Relaxed crystal structures

La9Al5S21 (R3), relaxed in r2SCAN:
{"group": "R3", "cell": {"a": 17.611, "c": 18.389}, "sites": [["La", "9b", 0.0247, 0.828, 0.01], ["La", "9b", 0.0306, 0.8252, 0.3333], ["La", "9b", 0.0342, 0.8305, 0.6707], ["La", "9b", 0.1587, 0.4625, 0.4975], ["La", "9b", 0.1639, 0.4662, 0.1747], ["La", "9b", 0.161, 0.4642, 0.8421], ["Al", "3a", 0, 0, 0.2328], ["Al", "3a", 0, 0, 0.4151], ["Al", "3a", 0, 0, 0.7302], ["Al", "3a", 0, 0, 0.9126], ["Al", "9b", -0.0018, 0.6696, 0.8642], ["Al", "9b", 0.0036, 0.3304, 0.0309], ["S", "9b", -0.0001, 0.333, 0.9102], ["S", "9b", 0.0009, 0.6695, 0.7435], ["S", "9b", 0.0123, 0.4568, 0.4109], ["S", "9b", 0.0168, 0.8932, 0.4773], ["S", "9b", 0.0161, 0.8993, 0.8161], ["S", "9b", 0.022, 0.4639, 0.7487], ["S", "9b", 0.0188, 0.892, 0.1667], ["S", "9b", 0.0262, 0.4582, 0.0774], ["S", "9b", 0.117, 0.017, 0.3194], ["S", "9b", 0.1218, 0.0134, 0.9751], ["S", "9b", 0.1226, 0.7769, 0.9143], ["S", "9b", 0.1302, 0.7755, 0.5778], ["S", "9b", 0.1281, 0.0207, 0.6641], ["S", "9b", 0.1256, 0.7665, 0.245]]}

Na3AlF6 (R3), relaxed in r2SCAN:
{"group": "R3", "cell": {"a": 5.459, "c": 13.834}, "sites": [["Al", "3a", 0, 0, 0], ["Na", "3a", 0, 0, 0.5057], ["Na", "3a", 0, 0, 0.2846], ["Na", "3a", 0, 0, 0.7804], ["F", "9b", 0.0529, 0.2996, 0.0717], ["F", "9b", -0.0423, -0.2853, -0.0789]]}

Na5LiAl2F12 (R-3), relaxed in r2SCAN:
{"group": "R-3", "cell": {"a": 5.414, "c": 26.358}, "sites": [["Na", "3a", 0, 0, 0], ["Li", "3b", 0, 0, 0.5], ["Al", "6c", 0, 0, 0.2474], ["Na", "6c", 0, 0, 0.1307], ["Na", "6c", 0, 0, 0.3708], ["F", "18f", -0.0591, -0.2952, 0.2873], ["F", "18f", 0.0712, 0.3034, 0.2081]]}

KNa2AlF6 (R3), relaxed in r2SCAN:
{"group": "R3", "cell": {"a": 5.673, "c": 13.612}, "sites": [["Al", "3a", 0, 0, 0], ["Na", "3a", 0, 0, 0.4998], ["K", "3a", 0, 0, 0.2517], ["Na", "3a", 0, 0, 0.7705], ["F", "9b", 0.0725, 0.2917, 0.0759], ["F", "9b", -0.0979, -0.2913, -0.0792]]}

La9ScAl4S21 (R3), relaxed in r2SCAN:
{"group": "R3", "cell": {"a": 17.731, "c": 18.242}, "sites": [["La", "9b", 0.0286, 0.8294, 0.01], ["La", "9b", 0.0311, 0.8246, 0.3344], ["La", "9b", 0.0365, 0.8322, 0.668], ["La", "9b", 0.1587, 0.4601, 0.4983], ["La", "9b", 0.1648, 0.4646, 0.1759], ["La", "9b", 0.1625, 0.4641, 0.8384], ["Al", "3a", 0, 0, 0.2323], ["Sc", "3a", 0, 0, 0.4134], ["Al", "3a", 0, 0, 0.7302], ["Sc", "3a", 0, 0, 0.9109], ["Al", "9b", -0.0007, 0.6704, 0.864], ["Al", "9b", 0.0048, 0.3324, 0.0307], ["S", "9b", 0.0014, 0.3348, 0.9093], ["S", "9b", 0.0021, 0.6709, 0.7426], ["S", "9b", 0.0161, 0.4561, 0.4105], ["S", "9b", 0.0194, 0.8895, 0.4842], ["S", "9b", 0.0181, 0.8977, 0.8161], ["S", "9b", 0.0206, 0.4629, 0.7487], ["S", "9b", 0.02, 0.8931, 0.1676], ["S", "9b", 0.028, 0.4593, 0.0783], ["S", "9b", 0.1202, 0.0179, 0.319], ["S", "9b", 0.1284, 0.0162, 0.982], ["S", "9b", 0.1238, 0.776, 0.9139], ["S", "9b", 0.1299, 0.7719, 0.5783], ["S", "9b", 0.1283, 0.0225, 0.6655], ["S", "9b", 0.1241, 0.7662, 0.2455]]}

Na5AgAl2F12 (R3), relaxed in r2SCAN:
{"group": "R3", "cell": {"a": 5.567, "c": 26.79}, "sites": [["Al", "3a", 0, 0, 0], ["Al", "3a", 0, 0, 0.5017], ["Na", "3a", 0, 0, 0.252], ["Na", "3a", 0, 0, 0.7486], ["Ag", "3a", 0, 0, 0.1245], ["Na", "3a", 0, 0, 0.6176], ["Na", "3a", 0, 0, 0.3864], ["Na", "3a", 0, 0, 0.8849], ["F", "9b", -0.0413, -0.2865, 0.0382], ["F", "9b", -0.0529, -0.2876, 0.5404], ["F", "9b", 0.0401, 0.2814, -0.0399], ["F", "9b", 0.0673, 0.29, 0.4616]]}

Na11AgAl4F24 (R3), relaxed in r2SCAN:
{"group": "R3", "cell": {"a": 11.029, "c": 13.582}, "sites": [["Al", "3a", 0, 0, 0], ["Al", "9b", 0.5024, 0.0049, -0.0003], ["Na", "3a", 0, 0, 0.4967], ["Na", "9b", 0.501, -0.0019, 0.5038], ["Ag", "3a", 0, 0, 0.2511], ["Na", "9b", 0.4979, -0.0038, 0.2717], ["Na", "3a", 0, 0, 0.7759], ["Na", "9b", 0.4995, 0.0041, 0.7742], ["F", "9b", -0.0225, -0.1466, 0.074], ["F", "9b", 0.4762, -0.1401, 0.0754], ["F", "9b", -0.0327, 0.3484, 0.0724], ["F", "9b", 0.4751, 0.3483, 0.0712], ["F", "9b", 0.0191, 0.1412, -0.0793], ["F", "9b", 0.526, 0.1458, -0.0816], ["F", "9b", 0.0223, 0.6411, -0.0803], ["F", "9b", 0.5314, 0.6434, -0.0796]]}

Na3AlF6 (R-3), relaxed in r2SCAN:
{"group": "R-3", "cell": {"a": 5.54, "c": 13.349}, "sites": [["Al", "3a", 0, 0, 0], ["Na", "3b", 0, 0, 0.5], ["Na", "6c", 0, 0, 0.2305], ["F", "18f", 0.043, 0.2845, 0.079]]}

Na11LiAl4F24 (R-3), relaxed in r2SCAN:
{"group": "R-3", "cell": {"a": 10.834, "c": 13.44}, "sites": [["Na", "6c", 0, 0, 0.2222], ["Na", "9d", 0.5, 0, 0.5], ["Na", "18f", 0.0202, 0.5083, 0.2481], ["Li", "3b", 0, 0, 0.5], ["Al", "3a", 0, 0, 0], ["Al", "9e", 0.5, 0, 0], ["F", "18f", 0.0035, 0.7117, 0.7195], ["F", "18f", 0.012, 0.8708, 0.9209], ["F", "18f", 0.034, 0.8124, 0.2442], ["F", "18f", 0.0785, 0.1832, 0.4191]]}

KNa11Al4F24 (R3), relaxed in r2SCAN:
{"group": "R3", "cell": {"a": 11.006, "c": 13.835}, "sites": [["Al", "3a", 0, 0, 0], ["Al", "9b", 0.5013, -0.0059, -0.0021], ["Na", "3a", 0, 0, 0.5015], ["Na", "9b", 0.4974, 0.0005, 0.5037], ["Na", "3a", 0, 0, 0.2747], ["Na", "9b", 0.5025, 0.0025, 0.2774], ["K", "3a", 0, 0, 0.7549], ["Na", "9b", 0.5006, -0.0035, 0.7754], ["F", "9b", -0.0309, -0.1494, 0.0726], ["F", "9b", 0.4719, -0.1606, 0.0633], ["F", "9b", -0.0212, 0.3636, 0.0763], ["F", "9b", 0.4471, 0.3461, 0.0702], ["F", "9b", 0.0261, 0.1455, -0.0765], ["F", "9b", 0.5273, 0.1474, -0.0716], ["F", "9b", 0.0226, 0.6411, -0.0869], ["F", "9b", 0.5248, 0.6416, -0.082]]}

KNa11Al4F24 (R3), relaxed in HSEsol:
{"group": "R3", "cell": {"a": 10.954, "c": 13.904}, "sites": [["Al", "3a", 0, 0, 0], ["Al", "9b", 0.5012, -0.0056, -0.0017], ["Na", "3a", 0, 0, 0.5026], ["Na", "9b", 0.4979, 0.0006, 0.5053], ["Na", "3a", 0, 0, 0.2781], ["Na", "9b", 0.5021, 0.0022, 0.282], ["K", "3a", 0, 0, 0.7573], ["Na", "9b", 0.5014, -0.003, 0.7775], ["F", "9b", -0.0298, -0.149, 0.0718], ["F", "9b", 0.4721, -0.1599, 0.0632], ["F", "9b", -0.0206, 0.3628, 0.0749], ["F", "9b", 0.4483, 0.3467, 0.0703], ["F", "9b", 0.0244, 0.1445, -0.076], ["F", "9b", 0.5269, 0.1472, -0.0705], ["F", "9b", 0.0215, 0.6406, -0.0854], ["F", "9b", 0.5236, 0.6404, -0.0816]]}

Na4LiAgAl2F12 (R3), relaxed in r2SCAN:
{"group": "R3", "cell": {"a": 5.428, "c": 26.804}, "sites": [["Al", "3a", 0, 0, 0], ["Al", "3a", 0, 0, 0.4962], ["Li", "3a", 0, 0, 0.752], ["Na", "3a", 0, 0, 0.248], ["Ag", "3a", 0, 0, 0.1237], ["Na", "3a", 0, 0, 0.3817], ["Na", "3a", 0, 0, 0.6372], ["Na", "3a", 0, 0, 0.8829], ["F", "9b", -0.0756, -0.3091, 0.0374], ["F", "9b", 0.059, 0.2938, -0.0397], ["F", "9b", -0.0634, -0.2987, 0.5339], ["F", "9b", 0.0901, 0.3043, 0.4554]]}

KNa11Al4F24 (P1), relaxed in r2SCAN:
{"group": "P1", "cell": {"a": 10.84, "b": 5.602, "c": 9.481, "alpha": 89.88, "beta": 124.89, "gamma": 89.97}, "sites": [["K", "1a", 0.1307, 0.0358, 0.7584], ["Na", "1a", 0.6105, 0.0572, 0.7432], ["Na", "1a", 0.3805, 0.5501, 0.7484], ["Na", "1a", 0.8916, 0.553, 0.7574], ["Na", "1a", 0.3813, 0.9466, 0.2531], ["Na", "1a", 0.8912, 0.9405, 0.2618], ["Na", "1a", 0.1234, 0.4509, 0.2508], ["Na", "1a", 0.61, 0.4468, 0.2463], ["Na", "1a", -0.0111, 0.0057, -0.0017], ["Na", "1a", 0.5119, -0.0029, 0.0064], ["Na", "1a", -0.0048, 0.4913, 0.4953], ["Na", "1a", 0.5108, 0.5042, 0.5076], ["Al", "1a", 0.2571, 0.0025, 0.4971], ["Al", "1a", 0.7456, -0.0016, 0.4956], ["Al", "1a", 0.2514, 0.504, 0.0088], ["Al", "1a", 0.7513, 0.4995, 0.0028], ["F", "1a", 0.0993, 0.1721, 0.463], ["F", "1a", 0.5883, 0.1802, 0.4467], ["F", "1a", 0.4044, 0.6947, 0.0513], ["F", "1a", 0.9133, 0.6747, 0.059], ["F", "1a", 0.4131, 0.836, 0.528], ["F", "1a", 0.8978, 0.8077, 0.538], ["F", "1a", 0.0948, 0.3192, 0.9611], ["F", "1a", 0.5877, 0.3273, 0.9464], ["F", "1a", 0.1453, 0.7304, 0.4472], ["F", "1a", 0.6253, 0.7384, 0.4235], ["F", "1a", 0.3678, 0.2413, 0.0561], ["F", "1a", 0.8665, 0.2316, 0.0769], ["F", "1a", 0.3651, 0.2786, 0.5546], ["F", "1a", 0.8637, 0.2634, 0.5666], ["F", "1a", 0.1324, 0.7592, 0.9659], ["F", "1a", 0.6359, 0.7667, 0.9287], ["F", "1a", 0.1857, 0.0472, 0.2751], ["F", "1a", 0.6969, 0.0542, 0.2802], ["F", "1a", 0.3187, 0.5264, 0.2312], ["F", "1a", 0.799, 0.5512, 0.218], ["F", "1a", 0.338, 0.9554, 0.7223], ["F", "1a", 0.8011, 0.9458, 0.7147], ["F", "1a", 0.1863, 0.4974, 0.7837], ["F", "1a", 0.7045, 0.4457, 0.7877]]}

KNa11Al4F24 (R3), relaxed in r2SCAN:
{"group": "R3", "cell": {"a": 11.127, "c": 13.466}, "sites": [["Al", "3a", 0, 0, 0], ["Al", "9b", 0.4985, -0.0073, -0.0014], ["Na", "3a", 0, 0, 0.5014], ["Na", "9b", 0.4989, 0.0019, 0.4989], ["Na", "3a", 0, 0, 0.2591], ["Na", "9b", 0.5025, 0.0045, 0.232], ["K", "3a", 0, 0, 0.7486], ["Na", "9b", 0.5005, -0.0059, 0.768], ["F", "9b", -0.0277, -0.1451, 0.0761], ["F", "9b", 0.4718, -0.1611, 0.0652], ["F", "9b", -0.0123, 0.3704, 0.0835], ["F", "9b", 0.4545, 0.3586, 0.0802], ["F", "9b", 0.0267, 0.145, -0.0782], ["F", "9b", 0.5234, 0.1461, -0.0695], ["F", "9b", 0.0203, 0.6379, -0.0861], ["F", "9b", 0.5261, 0.6424, -0.0829]]}
